Relaxed crystal structures

AuTaN2 (R-3m), relaxed in r2SCAN:
{"group": "R-3m", "cell": {"a": 3.147, "c": 18.693}, "sites": [["Au", "3a", 0, 0, 0], ["Ta", "3b", 0, 0, 0.5], ["N", "6c", 0, 0, 0.1105]]}

AuPaN2 (R-3m), relaxed in r2SCAN:
{"group": "R-3m", "cell": {"a": 3.66, "c": 17.664}, "sites": [["Au", "3a", 0, 0, 0], ["Pa", "3b", 0, 0, 0.5], ["N", "6c", 0, 0, 0.115]]}

Ca2AuN (R-3m), relaxed in r2SCAN:
{"group": "R-3m", "cell": {"a": 3.632, "c": 21.121}, "sites": [["N", "3a", 0, 0, 0], ["Au", "3b", 0, 0, 0.5], ["Ca", "6c", 0, 0, 0.275]]}

Ca2AuN (R-3m), relaxed in r2SCANh:
{"group": "R-3m", "cell": {"a": 3.632, "c": 21.2}, "sites": [["N", "3a", 0, 0, 0], ["Au", "3b", 0, 0, 0.5], ["Ca", "6c", 0, 0, 0.2754]]}

LaAuN2 (P2/m), relaxed in r2SCAN:
{"group": "P2/m", "cell": {"a": 3.693, "b": 3.798, "c": 5.022, "beta": 102.56}, "sites": [["Au", "1c", 0, 0, 0.5], ["La", "1e", 0.5, 0.5, 0], ["N", "2m", 0.1351, 0, 0.1263]]}

LaAuN2 (C2/m), no spin, relaxed in r2SCAN:
{"group": "C2/m", "cell": {"a": 5.752, "b": 4.945, "c": 4.944, "beta": 100.24}, "sites": [["Au", "2c", 0, 0, 0.5], ["La", "2b", 0, 0.5, 0], ["N", "4i", 0.0933, 0, 0.1167]]}

Sc2AuN (R-3m), relaxed in r2SCAN:
{"group": "R-3m", "cell": {"a": 3.242, "c": 20.812}, "sites": [["N", "3a", 0, 0, 0], ["Au", "3b", 0, 0, 0.5], ["Sc", "6c", 0, 0, 0.2736]]}

Sc2AuN (Cmcm), no spin, relaxed in r2SCAN:
{"group": "Cmcm", "cell": {"a": 3.193, "b": 16.993, "c": 4.57}, "sites": [["Sc", "4c", 0, 0.1018, 0.25], ["Sc", "4c", 0, 0.2874, 0.25], ["Au", "4c", 0, 0.4524, 0.25], ["N", "4c", 0, 0.7033, 0.25]]}

AuTaN2 (P-1), relaxed in r2SCAN:
{"group": "P-1", "cell": {"a": 5.453, "b": 5.454, "c": 6.459, "alpha": 81.96, "beta": 73.56, "gamma": 60.01}, "sites": [["Au", "1a", 0, 0, 0], ["Au", "2i", 0.326, 0.341, 0.0001], ["Ta", "1f", 0.5, 0, 0.5], ["Ta", "2i", 0.1833, 0.6664, 0.4509], ["N", "2i", 0.1177, 0.9862, 0.6672], ["N", "2i", 0.2158, 0.3257, 0.3327], ["N", "2i", 0.4291, 0.3409, 0.6673]]}

AuTaN2 (P42/mcm), relaxed in r2SCAN:
{"group": "P4_2/mcm", "cell": {"a": 4.733, "c": 5.839}, "sites": [["Ta", "2b", 0, 0, 0.25], ["Au", "2c", 0.5, 0.5, 0], ["N", "4i", 0.1968, 0.1968, 0]]}

Ba2AuN (R-3m), relaxed in r2SCAN:
{"group": "R-3m", "cell": {"a": 4.065, "c": 23.644}, "sites": [["N", "3a", 0, 0, 0], ["Au", "3b", 0, 0, 0.5], ["Ba", "6c", 0, 0, 0.2704]]}
